Relaxed surfaces of Ni2RhO4 (Imma)

Miller indices refer to the conventional cell with roughly a = 5.9 Å, b = 5.9 Å, c = 8.3 Å. A slab's termination, or an adsorbate's site, needn't be the most stable one. Unless it was free, the lattice is the bulk crystal's, which may come from another functional.

A (110) slab with H2O added as an adsorbate (2 H, 24 Ni, 49 O and 12 Rh atoms, net moment 12 μB), relaxed in r2SCAN with the first 43 atoms held:
87
Lattice="8.2949 0 0 0 8.3454 0 0 0 26.7812" pbc="T T F"
Ni 4.595 1.621 6.875
O 1.856 1.972 6.886
O 4.149 4.303 6.927
O 0.002 0.117 7.014
O 6.331 2.168 6.976
Rh 6.149 4.199 7.007
O 6.008 6.161 7.005
O 4.011 8.207 7.015
Rh 1.948 8.316 7.021
Ni 8.257 2.039 7.054
O 8.132 3.986 7.07
Ni 4.098 6.211 7.075
O 2.174 6.362 7.15
Ni 2.909 3.215 7.798
Ni 7.212 7.253 7.903
O 4.198 1.993 8.851
O 8.215 2.15 9.042
O 6.23 4.087 8.958
Rh 8.267 4.166 9.03
Ni 2.04 6.239 9.037
O 2.099 8.298 8.975
O 6.141 0.019 9.106
Ni 6.241 2.047 9.058
O 1.967 4.231 9.089
O 0.058 6.195 9.087
O 4.012 6.293 9.061
Rh 4.108 8.288 9.058
Ni 1.044 1.078 10.123
Ni 5.205 5.255 10.107
O 2.014 6.192 11.006
O 4.205 0.05 11.065
O 6.142 1.976 11.068
Ni 4.164 2.056 11.071
O 4.134 4.066 11.126
Rh 2.106 4.164 11.091
O 0.099 4.263 11.083
Ni 0.017 6.256 11.104
Rh 6.228 8.31 11.122
O 2.186 2.15 11.159
O 6.326 6.291 11.184
O 8.246 8.264 11.174
Ni 7.308 3.056 12.109
Ni 3.147 7.229 12.172
O 4.134 2.118 13.099
O 2.206 4.091 13.107
O 8.265 6.323 13.121
O 2.067 0.085 13.212
Ni 2.146 2.081 13.181
Rh 4.224 4.137 13.158
O 6.247 4.225 13.215
O 4.307 6.151 13.211
Ni 6.286 6.231 13.21
O 6.322 8.241 13.15
Rh 0.054 8.337 13.192
O 0.147 2.019 13.275
Ni 5.244 1.063 14.187
Ni 1.109 5.247 14.156
O 0.181 0.064 15.194
O 2.098 2.023 15.198
Ni 0.111 2.069 15.243
O 6.425 2.129 15.212
Rh 6.336 4.122 15.223
O 4.303 4.198 15.174
Ni 4.203 6.228 15.215
O 2.223 6.325 15.238
O 0.049 4.127 15.306
O 4.223 8.245 15.307
Rh 2.18 8.339 15.256
O 6.251 6.172 15.425
Ni 3.231 3.092 16.37
Ni 7.526 7.398 16.484
O 8.263 2.192 17.133
Ni 6.339 2.044 17.199
Ni 2.174 6.205 17.221
O 2.294 8.162 17.23
Rh 4.272 0.028 17.299
O 4.42 2.013 17.323
O 6.425 4.047 17.27
Rh 0.191 4.146 17.261
O 2.14 4.284 17.275
O 4.099 6.337 17.275
O 6.291 0.144 17.351
Ni 5.841 5.813 17.399
O 0.28 6.15 17.407
H 4.096 1.283 19.334
H 3.004 0.214 19.381
O 3.97 0.318 19.39

A (110) slab with NH3 added as an adsorbate (3 H, 1 N, 24 Ni, 48 O and 12 Rh atoms, net moment 12 μB), relaxed in r2SCAN with the first 43 atoms held:
88
Lattice="8.2949 0 0 0 8.3454 0 0 0 26.7812" pbc="T T F"
Ni 4.595 1.621 6.875
O 1.856 1.972 6.886
O 4.149 4.303 6.927
O 0.002 0.117 7.014
O 6.331 2.168 6.976
Rh 6.149 4.199 7.007
O 6.008 6.161 7.005
O 4.011 8.207 7.015
Rh 1.948 8.316 7.021
Ni 8.257 2.039 7.054
O 8.132 3.986 7.07
Ni 4.098 6.211 7.075
O 2.174 6.362 7.15
Ni 2.909 3.215 7.798
Ni 7.212 7.253 7.903
O 4.198 1.993 8.851
O 8.215 2.15 9.042
O 6.23 4.087 8.958
Rh 8.267 4.166 9.03
Ni 2.04 6.239 9.037
O 2.099 8.298 8.975
O 6.141 0.019 9.106
Ni 6.241 2.047 9.058
O 1.967 4.231 9.089
O 0.058 6.195 9.087
O 4.012 6.293 9.061
Rh 4.108 8.288 9.058
Ni 1.044 1.078 10.123
Ni 5.205 5.255 10.107
O 2.014 6.192 11.006
O 4.205 0.05 11.065
O 6.142 1.976 11.068
Ni 4.164 2.056 11.071
O 4.134 4.066 11.126
Rh 2.106 4.164 11.091
O 0.099 4.263 11.083
Ni 0.017 6.256 11.104
Rh 6.228 8.31 11.122
O 2.186 2.15 11.159
O 6.326 6.291 11.184
O 8.246 8.264 11.174
Ni 7.308 3.056 12.109
Ni 3.147 7.229 12.172
O 4.135 2.118 13.096
O 2.208 4.089 13.107
O 8.265 6.323 13.122
O 6.32 8.242 13.149
O 2.064 0.084 13.208
Ni 2.148 2.079 13.179
Rh 4.225 4.137 13.158
O 6.248 4.226 13.213
O 4.308 6.15 13.21
Ni 6.286 6.232 13.209
Rh 0.053 8.337 13.192
O 0.149 2.019 13.272
Ni 5.238 1.058 14.193
Ni 1.11 5.247 14.153
O 0.18 0.061 15.196
O 2.101 2.021 15.195
Ni 0.116 2.066 15.241
O 6.429 2.126 15.204
Rh 6.341 4.12 15.218
O 4.306 4.201 15.175
Ni 4.206 6.233 15.217
O 2.226 6.322 15.237
O 0.054 4.125 15.304
O 4.214 8.247 15.298
Rh 2.183 8.338 15.258
O 6.258 6.173 15.423
Ni 3.235 3.085 16.368
Ni 7.533 7.398 16.492
O 8.265 2.188 17.135
Ni 6.342 2.039 17.188
Ni 2.18 6.203 17.217
O 2.302 8.158 17.22
Rh 4.28 0.026 17.33
O 4.431 2.01 17.3
O 6.431 4.037 17.268
Rh 0.197 4.143 17.26
O 2.147 4.282 17.283
O 4.105 6.334 17.307
O 6.305 0.141 17.39
Ni 5.842 5.797 17.376
O 0.289 6.148 17.412
N 4.197 0.189 19.381
H 4.046 1.181 19.545
H 3.426 8.009 19.777
H 5.068 8.253 19.82

A (110) slab (24 Ni, 48 O and 12 Rh atoms, net moment 12 μB), relaxed in r2SCAN with the first 43 atoms held:
84
Lattice="8.2949 0 0 0 8.3454 0 0 0 26.7812" pbc="T T F"
Ni 4.595 1.621 6.875
O 1.856 1.972 6.886
O 4.149 4.303 6.927
O 0.002 0.117 7.014
O 6.331 2.168 6.976
Rh 6.149 4.199 7.007
O 6.008 6.161 7.005
O 4.011 8.207 7.015
Rh 1.948 8.316 7.021
Ni 8.257 2.039 7.054
O 8.132 3.986 7.07
Ni 4.098 6.211 7.075
O 2.174 6.362 7.15
Ni 2.909 3.215 7.798
Ni 7.212 7.253 7.903
O 4.198 1.993 8.851
O 8.215 2.15 9.042
O 6.23 4.087 8.958
Rh 8.267 4.166 9.03
Ni 2.04 6.239 9.037
O 2.099 8.298 8.975
O 6.141 0.019 9.106
Ni 6.241 2.047 9.058
O 1.967 4.231 9.089
O 0.058 6.195 9.087
O 4.012 6.293 9.061
Rh 4.108 8.288 9.058
Ni 1.044 1.078 10.123
Ni 5.205 5.255 10.107
O 2.014 6.192 11.006
O 4.205 0.05 11.065
O 6.142 1.976 11.068
Ni 4.164 2.056 11.071
O 4.134 4.066 11.126
Rh 2.106 4.164 11.091
O 0.099 4.263 11.083
Ni 0.017 6.256 11.104
Rh 6.228 8.31 11.122
O 2.186 2.15 11.159
O 6.326 6.291 11.184
O 8.246 8.264 11.174
Ni 7.308 3.056 12.109
Ni 3.147 7.229 12.172
O 4.128 2.118 13.098
O 2.207 4.091 13.107
O 8.268 6.322 13.122
O 2.06 0.089 13.198
Ni 2.143 2.083 13.178
Rh 4.225 4.137 13.159
O 6.248 4.222 13.215
O 4.312 6.148 13.214
Ni 6.289 6.228 13.211
O 6.319 8.239 13.155
Rh 0.053 8.337 13.19
O 0.145 2.018 13.275
Ni 5.248 1.081 14.175
Ni 1.114 5.249 14.158
O 0.189 0.058 15.192
O 2.099 2.022 15.195
Ni 0.117 2.067 15.244
O 6.439 2.121 15.219
Rh 6.344 4.116 15.223
O 4.311 4.192 15.176
Ni 4.211 6.219 15.223
O 2.236 6.323 15.238
O 0.058 4.125 15.306
Rh 2.184 8.339 15.252
O 4.221 8.26 15.324
O 6.254 6.166 15.428
Ni 3.24 3.081 16.379
Ni 7.541 7.388 16.483
O 8.276 2.19 17.132
Ni 6.353 2.039 17.207
Ni 2.192 6.211 17.227
O 2.318 8.159 17.212
Rh 4.302 0.026 17.275
O 4.443 1.988 17.278
O 6.439 4.035 17.265
Rh 0.207 4.143 17.26
O 2.152 4.289 17.267
O 4.119 6.34 17.303
O 6.302 0.13 17.354
Ni 5.857 5.795 17.405
O 0.298 6.145 17.396
